Relaxed structures: Fddd Ag2SO4(001) on Fm-3m CdF2(111)

3 cells of Ag2SO4(001) on 7 of CdF2(111), with [310] along [2-31]; the film is strained by +0.6% and −0.9% in the plane and +0.4% along its normal. The learned potential PET-MAD placed the film on the substrate, for up to three pairs of terminations. DFT then relaxed up to 6 Å on each side of the interface, with the rest of the substrate held and the rest of the film rigid, and the same atoms of each slab alone.

The interface (36 Ag, 42 Cd, 84 F, 72 O and 18 S atoms), relaxed in r2SCAN+rVV10:
252
Lattice="-1.9016 9.8809 0 -7.6063 -6.5872 0 0 0 50.4" pbc="T T F"
F -7.605 -6.583 7.004
F -5.703 -3.29 7.004
F -7.605 0.004 7.004
F -3.802 0.004 7.004
F -5.703 3.297 7.004
F -1.9 3.297 7.004
F -3.802 6.591 7.004
Cd -7.603 -2.193 7.783
Cd -3.8 -2.193 7.783
Cd -5.701 1.1 7.783
Cd -1.898 1.1 7.783
Cd -7.603 4.394 7.783
Cd -3.8 4.394 7.783
Cd -1.898 7.687 7.783
F -7.604 -4.39 8.578
F -5.703 -1.096 8.578
F -1.899 -1.096 8.578
F -7.604 2.197 8.578
F -3.801 2.197 8.578
F -5.703 5.491 8.578
F -1.899 5.491 8.578
F -7.605 -2.195 10.122
F -3.802 -2.195 10.122
F -5.704 1.099 10.122
F -1.901 1.099 10.122
F -7.605 4.393 10.122
F -3.802 4.393 10.122
F -1.901 7.686 10.122
Cd -7.606 -4.391 10.884
Cd -5.704 -1.098 10.884
Cd -1.901 -1.098 10.884
Cd -7.606 2.196 10.884
Cd -3.803 2.196 10.884
Cd -5.704 5.49 10.884
Cd -1.901 5.489 10.884
F -5.705 -3.294 11.667
F -7.607 0 11.667
F -3.804 0 11.667
F 0 0 11.667
F -5.705 3.293 11.667
F -1.902 3.293 11.667
F -3.804 6.587 11.667
F -7.606 -4.391 13.206
F -5.705 -1.098 13.206
F -1.902 -1.098 13.206
F -7.606 2.196 13.206
F -3.803 2.196 13.206
F -5.705 5.489 13.206
F -1.902 5.489 13.206
Cd -5.705 -3.294 13.982
Cd -7.606 0 13.982
Cd -3.803 0 13.982
Cd 0 0 13.982
Cd -5.705 3.294 13.982
Cd -1.902 3.294 13.982
Cd -3.803 6.587 13.982
F -7.606 -2.196 14.759
F -3.803 -2.196 14.759
F -5.705 1.098 14.759
F -1.902 1.098 14.759
F -7.606 4.392 14.759
F -3.803 4.391 14.759
F -1.902 7.685 14.759
F -5.705 -3.294 16.311
F -7.606 0 16.311
F -3.803 0 16.311
F 0 0 16.311
F -5.705 3.294 16.311
F -1.902 3.294 16.311
F -3.803 6.587 16.311
Cd -7.606 -2.196 17.088
Cd -3.803 -2.196 17.088
Cd -5.705 1.098 17.088
Cd -1.902 1.098 17.088
Cd -7.606 4.392 17.088
Cd -3.803 4.391 17.088
Cd -1.902 7.685 17.088
F -7.606 -4.391 17.864
F -5.705 -1.098 17.864
F -1.902 -1.098 17.864
F -7.606 2.196 17.864
F -3.803 2.196 17.864
F -5.705 5.489 17.864
F -1.902 5.489 17.864
F -7.593 -2.236 19.415
F -3.796 -2.19 19.412
F -5.686 1.146 19.42
F -1.898 1.112 19.407
F -7.611 4.383 19.411
F -3.78 4.38 19.395
F -1.954 7.689 19.426
Cd -5.691 -1.101 20.144
Cd -7.595 2.213 20.136
Cd -7.592 -4.382 20.212
Cd -1.931 -1.11 20.212
Cd -3.789 2.233 20.217
Cd -5.704 5.492 20.203
Cd -1.921 5.459 20.175
F -7.637 -0.022 20.825
F -0.053 0.021 20.949
F -3.789 0.061 20.945
F -5.63 -3.342 20.999
F -1.869 3.249 21.029
F -5.649 3.426 21.038
F -3.858 6.503 21.008
F -7.527 2.186 22.331
F -5.722 -1.095 22.364
F -2.053 -1.244 22.534
F -1.895 5.44 22.471
F -7.485 -4.32 22.595
F -3.84 2.277 22.578
F -5.733 5.566 22.949
Cd -7.638 0.038 23.112
Cd -1.897 9.857 23.18
Cd -3.852 0.123 23.259
Cd -5.723 -3.126 23.379
Cd -5.704 3.255 23.429
Cd -1.805 3.274 23.405
Cd -3.694 6.522 23.362
F -1.837 1.011 23.852
F -1.802 7.777 23.911
F -5.842 0.938 24.049
F -7.605 -1.944 24.151
F -7.701 3.867 24.274
F -3.61 4.354 24.27
F -4.212 -1.674 24.44
O -5.648 -3.709 25.575
O -3.981 6.975 25.597
O -8.072 -4.123 25.681
O -3.591 1.667 25.65
O -5.694 2.88 25.823
O -1.722 6.182 26.072
Ag -7.001 -0.381 26.291
Ag -7.935 2.531 26.319
Ag -1.76 0.419 26.377
Ag -5.5 5.201 26.432
S -6.834 -3.887 26.474
Ag -4.205 -1.69 26.649
S -4.671 2.071 26.574
Ag -2.172 3.931 26.569
S -2.858 6.978 26.588
O -2.442 8.395 26.843
O -5.297 0.873 27.193
O -6.603 -5.06 27.339
O -6.954 -2.632 27.265
O -4.132 2.956 27.634
O -3.38 6.391 27.832
O -3.797 -1.916 28.838
O -7.781 -0.068 28.76
O -2.168 0.918 28.793
O -7.529 2.346 28.794
O -5.96 5.539 28.778
O -1.667 3.301 28.882
Ag -6.298 -5.381 29.649
Ag -7.134 -2.225 29.622
Ag -1.34 -1.146 29.565
Ag -4.529 0.219 29.595
S -7.682 1.128 29.634
S -3.909 -3.167 29.674
S -1.949 2.092 29.697
Ag -5.264 3.359 29.666
Ag -2.463 5.429 29.702
O -5.121 -3.07 30.53
O -6.501 1.021 30.539
O -8.911 1.225 30.473
O -3.164 2.29 30.526
O -4.604 6.597 30.517
O -0.776 1.839 30.568
O -7.42 -1.829 31.98
O -1.715 -0.731 31.98
O -4.12 -0.392 31.973
O -5.518 3.661 31.98
O -7.923 4 31.973
O -2.218 5.098 31.973
S -2.92 -0.564 32.829
S -6.723 3.828 32.829
S -1.019 4.926 32.829
Ag -5.393 -2.695 32.867
Ag -6.152 0.462 32.858
Ag -0.447 1.559 32.858
Ag -9.196 1.696 32.867
Ag -3.491 2.794 32.867
Ag -4.25 5.951 32.858
O -3.118 -1.77 33.68
O -8.432 -0.461 33.688
O -2.727 0.637 33.688
O -6.921 2.622 33.68
O -1.216 3.72 33.68
O -6.53 5.029 33.688
O -7.485 -5.399 35.16
O -5.97 -2.316 35.165
O -5.583 0.09 35.16
O -4.069 3.173 35.165
O -3.682 5.579 35.16
O -2.167 8.662 35.165
Ag -5.203 -4.471 35.986
Ag -8.242 -3.244 35.981
Ag -2.537 -2.146 35.981
S -5.774 -1.112 36.018
S -0.069 -0.014 36.018
Ag -3.301 1.018 35.986
Ag -6.341 2.246 35.981
S -3.872 4.378 36.018
Ag -1.4 6.508 35.986
O -4.567 -1.279 36.865
O -6.973 -0.942 36.874
O -1.268 0.156 36.874
O -8.371 3.113 36.865
O -2.666 4.211 36.865
O -5.072 4.547 36.874
O -5.518 -4.025 38.315
O -7.923 -3.685 38.308
O -3.616 1.465 38.315
O -6.021 1.804 38.308
O -1.715 6.954 38.315
O -4.12 7.293 38.308
S -6.723 -3.855 39.164
S -4.822 1.634 39.164
S -2.92 7.123 39.164
Ag -4.217 -1.751 39.267
Ag -7.334 -0.473 39.281
Ag -1.629 0.625 39.281
Ag -8.02 2.641 39.267
Ag -2.315 3.739 39.267
Ag -5.432 5.016 39.281
O -6.917 -5.061 40.017
O -6.532 -2.651 40.019
O -5.016 0.429 40.017
O -4.631 2.838 40.019
O -3.114 5.918 40.017
O -2.729 8.328 40.019
O -3.66 -2.098 41.631
O -7.463 2.293 41.631
O -1.758 3.391 41.631
O -7.871 -0.139 41.655
O -2.166 0.959 41.655
O -5.97 5.35 41.655
Ag -6.428 -5.454 42.366
Ag -6.987 -2.275 42.378
Ag -4.527 0.036 42.366
Ag -5.086 3.215 42.378
Ag -2.625 5.525 42.366
Ag -3.184 8.704 42.378
S -3.857 -3.307 42.511
S -7.66 1.084 42.511
S -1.955 2.182 42.511
O -5.059 -3.113 43.348
O -6.444 0.906 43.331
O -8.863 1.278 43.348
O -0.739 2.004 43.331
O -3.158 2.376 43.348
O -4.542 6.396 43.331

The strained slab of Fddd Ag2SO4(001) alone (36 Ag, 72 O and 18 S atoms), relaxed in r2SCAN+rVV10:
126
Lattice="-1.9016 9.8809 0 -7.6063 -6.5872 0 0 0 32" pbc="T T F"
O -5.917 1.875 7.065
O -5.5 -3.957 7.208
O -3.5 1.58 7.234
O -7.945 -3.814 7.306
O -4.231 6.863 7.542
O -1.942 6.078 7.621
O -2.397 8.464 7.594
S -4.77 1.674 7.977
Ag -7.802 2.727 8.042
Ag -5.521 4.848 8.047
S -6.693 -3.866 8.085
Ag -1.563 0.57 8.093
Ag -2.38 3.816 8.077
S -2.88 7.145 8.098
Ag -4.17 -1.76 8.212
Ag -7.306 -0.344 8.238
O -5.007 0.416 8.774
O -6.552 -2.632 8.93
O -4.673 2.845 8.925
O -6.747 -5.088 8.97
O -2.913 7.156 9.574
O -2.22 1.007 10.386
O -7.658 2.242 10.394
O -1.794 3.398 10.39
O -5.729 5.494 10.392
O -3.805 -1.961 10.571
O -7.713 -0.185 10.582
Ag -1.343 -1.007 11.216
Ag -4.56 0.18 11.239
Ag -5.3 3.294 11.248
Ag -2.569 5.446 11.21
Ag -6.266 -5.406 11.263
S -3.799 -3.236 11.338
Ag -7.029 -2.389 11.274
S -7.707 1.092 11.342
S -2.009 2.203 11.259
O -0.81 2.014 12.11
O -3.214 2.386 12.105
O -5.011 -3.31 12.203
O -8.925 1.174 12.179
O -6.489 1.155 12.204
O -4.48 6.583 12.176
O -7.415 -1.799 13.6
O -1.71 -0.701 13.6
O -4.114 -0.362 13.593
O -5.513 3.69 13.6
O -7.918 4.029 13.593
O -2.213 5.127 13.593
S -2.915 -0.534 14.45
S -6.718 3.857 14.45
S -1.014 4.955 14.45
Ag -5.388 -2.666 14.487
Ag -6.147 0.491 14.478
Ag -0.442 1.589 14.478
Ag -9.191 1.726 14.487
Ag -3.486 2.824 14.487
Ag -4.245 5.98 14.478
O -3.112 -1.74 15.3
O -8.427 -0.431 15.308
O -2.722 0.667 15.308
O -6.916 2.651 15.3
O -1.211 3.749 15.3
O -6.525 5.058 15.308
O -7.48 -5.37 16.78
O -5.965 -2.287 16.785
O -5.578 0.12 16.78
O -4.064 3.203 16.785
O -3.677 5.609 16.78
O -2.162 8.692 16.785
Ag -5.198 -4.441 17.607
Ag -8.237 -3.214 17.601
Ag -2.532 -2.116 17.601
S -5.769 -1.082 17.638
S -0.064 0.016 17.638
Ag -3.296 1.048 17.607
Ag -6.336 2.275 17.601
S -3.867 4.407 17.638
Ag -1.395 6.537 17.607
O -4.562 -1.249 18.486
O -6.968 -0.913 18.494
O -1.263 0.185 18.494
O -8.366 3.142 18.486
O -2.661 4.24 18.486
O -5.066 4.577 18.494
O -5.513 -3.995 19.935
O -7.918 -3.656 19.929
O -3.611 1.494 19.935
O -6.016 1.834 19.929
O -1.71 6.984 19.935
O -4.115 7.323 19.929
S -6.718 -3.826 20.785
S -4.817 1.664 20.785
S -2.915 7.153 20.785
Ag -4.212 -1.721 20.887
Ag -7.328 -0.444 20.901
Ag -1.624 0.654 20.901
Ag -8.015 2.67 20.887
Ag -2.31 3.768 20.887
Ag -5.427 5.046 20.901
O -6.912 -5.031 21.637
O -6.527 -2.622 21.64
O -5.011 0.458 21.637
O -4.626 2.868 21.64
O -3.109 5.948 21.637
O -2.724 8.357 21.64
O -3.655 -2.069 23.251
O -7.866 -0.11 23.275
O -2.161 0.988 23.275
O -7.458 2.323 23.251
O -1.753 3.421 23.251
O -5.964 5.38 23.275
Ag -6.423 -5.424 23.987
Ag -6.982 -2.245 23.998
Ag -4.522 0.065 23.987
Ag -5.081 3.244 23.998
Ag -2.62 5.555 23.987
Ag -3.179 8.734 23.998
S -3.852 -3.278 24.131
S -7.655 1.114 24.131
S -1.95 2.212 24.131
O -5.054 -3.084 24.969
O -6.438 0.936 24.952
O -8.857 1.308 24.969
O -0.734 2.034 24.952
O -3.153 2.405 24.969
O -4.537 6.425 24.952
